Relaxed structures: GaAs0.25Sb0.75/AlAs on In0.9375Al0.0625P(110)

Each layer is strained to the substrate's lattice, and an alloy is one quasirandom cell.

Bulk GaAs0.25Sb0.75, strained in its (110) plane (4 As, 16 Ga and 12 Sb atoms), relaxed in r2SCAN+rVV10:
32
Lattice="8.2859 0 0 0 11.718 0 0 0 8.6016" pbc="T T T"
As 2.051 4.356 1.099
Sb 6.231 4.351 1.086
Ga 0.107 5.823 1.08
Ga 4.032 5.793 1.092
As 2.049 10.26 1.09
Sb 6.23 10.269 1.091
Ga 4.039 11.654 1.082
Ga 0.1 0.019 1.165
Ga 1.989 2.939 3.136
As 0.064 1.423 3.204
Sb 4.107 1.427 3.21
Ga 6.324 2.814 3.215
Sb 0.048 7.333 3.213
Sb 4.089 7.329 3.209
Ga 6.21 8.783 3.21
Ga 2.069 8.958 3.222
Ga 0.113 0.039 5.277
Sb 2.056 4.345 5.365
Sb 6.233 4.348 5.354
Ga 0.018 5.905 5.382
Ga 4.127 5.879 5.366
As 2.052 10.265 5.353
Sb 6.226 10.27 5.358
Ga 4.025 11.687 5.375
Sb 0.053 1.416 7.537
Sb 4.088 1.424 7.548
Ga 6.219 2.892 7.523
Sb 0.048 7.335 7.548
Sb 4.091 7.334 7.546
Ga 6.225 8.81 7.54
Ga 2.053 8.98 7.521
Ga 2.064 3.031 7.631

Bulk AlAs, strained in its (110) plane (AlAs), relaxed in r2SCAN+rVV10:
{"group": "Imm2", "cell": {"a": 3.938, "b": 4.143, "c": 5.859}, "sites": [["Al", "2a", 0, 0, 0.253], ["As", "2b", 0, 0.5, 0.497]]}

A superlattice of the two layers (32 Al, 40 As, 32 Ga and 24 Sb atoms), relaxed in r2SCAN:
128
Lattice="8.2859 0 0 0 11.718 0 0 0 32.9562" pbc="T T T"
Ga 4.048 0 0.972
As 2.049 4.368 1.032
Ga 4.041 5.835 1.026
Ga 0.094 5.869 0.992
Sb 6.233 10.284 1.038
Ga 0.091 0.083 1.087
Sb 6.23 4.365 1.081
As 2.051 10.286 1.077
Sb 4.107 1.451 3.147
Ga 1.997 2.99 3.097
Sb 0.054 7.374 3.15
As 0.073 1.455 3.16
Ga 6.327 2.843 3.211
Sb 4.085 7.369 3.16
Ga 6.211 8.833 3.188
Ga 2.072 9.018 3.218
Ga 0.114 0.08 5.242
Ga 4.028 0.008 5.328
Sb 2.057 4.379 5.335
Sb 6.235 4.386 5.339
Ga 0.021 5.947 5.327
Ga 4.127 5.916 5.318
As 2.054 10.306 5.345
Sb 6.229 10.306 5.342
Sb 0.051 1.455 7.505
Sb 4.093 1.462 7.51
Ga 6.221 2.937 7.513
Sb 0.049 7.368 7.508
Sb 4.098 7.367 7.507
Ga 6.228 8.849 7.527
Ga 2.059 9.011 7.5
Ga 2.065 3.064 7.606
Ga 0.099 0.053 9.733
As 2.054 4.398 9.673
Sb 6.23 4.39 9.682
Ga 4.034 5.838 9.662
Ga 0.106 5.862 9.652
As 2.053 10.299 9.663
Sb 6.228 10.301 9.689
Ga 4.04 11.697 9.655
Ga 1.993 2.994 11.719
As 0.071 1.467 11.764
Sb 4.105 1.47 11.786
Ga 6.326 2.848 11.811
Sb 0.056 7.37 11.791
Sb 4.083 7.365 11.785
Ga 6.21 8.811 11.814
Ga 2.071 9.008 11.799
Ga 0.104 0.097 13.836
Ga 4.132 5.905 13.936
As 2.051 10.318 13.926
Ga 4.036 0.02 13.956
Sb 2.049 4.376 13.969
Sb 6.236 4.379 13.956
Ga 0.008 5.952 13.97
Sb 6.231 10.313 13.958
Sb 0.015 1.435 16.112
Sb 4.127 7.365 16.109
Ga 2.063 8.977 16.052
Sb 4.128 1.443 16.158
Ga 2.067 3.019 16.222
Ga 6.219 2.997 16.185
Sb 0.014 7.367 16.152
Ga 6.219 8.915 16.189
As 6.211 4.393 18.221
As 2.074 10.24 18.198
As 2.073 4.4 18.255
Al 0.003 5.778 18.28
Al 4.138 5.79 18.261
As 6.211 10.245 18.261
Al 0.001 11.615 18.271
Al 4.14 11.621 18.3
As 4.143 1.456 20.211
As 8.284 1.454 20.19
Al 2.071 2.864 20.19
Al 6.213 2.873 20.175
As 4.143 7.306 20.204
As 8.283 7.306 20.211
Al 2.07 8.714 20.155
Al 6.213 8.718 20.193
As 6.214 4.376 22.145
As 2.07 10.233 22.127
As 6.213 10.237 22.15
As 2.069 4.375 22.155
Al 0 5.802 22.168
Al 4.14 5.802 22.164
Al 4.141 11.664 22.164
Al 8.285 11.665 22.156
As 0 1.446 24.127
As 4.139 1.447 24.127
Al 2.07 2.876 24.123
Al 6.213 2.874 24.114
As -0.001 7.309 24.127
As 4.14 7.308 24.126
Al 2.069 8.739 24.112
Al 6.213 8.736 24.117
As 2.069 4.374 26.092
As 6.213 4.377 26.077
Al 4.14 5.806 26.092
Al 8.285 5.806 26.089
As 2.069 10.235 26.091
As 6.213 10.239 26.078
Al 4.141 11.664 26.09
Al 8.284 11.666 26.098
Al 6.212 2.881 28.047
Al 6.213 8.741 28.042
As 4.145 1.445 28.054
As 8.28 1.443 28.075
Al 2.07 2.867 28.057
As 4.145 7.309 28.059
As 8.28 7.308 28.053
Al 2.069 8.729 28.063
As 2.072 4.384 30.01
As 6.211 4.383 30.012
Al 0.01 5.797 30.011
Al 4.131 5.807 30.026
As 2.073 10.23 30.037
As 6.211 10.23 30.014
Al 0.008 11.649 30.045
Al 4.132 11.654 30.016
As 4.105 1.463 31.949
Al 6.214 2.802 31.918
Al 6.221 8.653 31.926
As 0.034 1.462 31.991
Al 2.067 2.906 31.983
As 0.036 7.311 31.956
As 4.107 7.307 31.993
Al 2.065 8.768 32.035
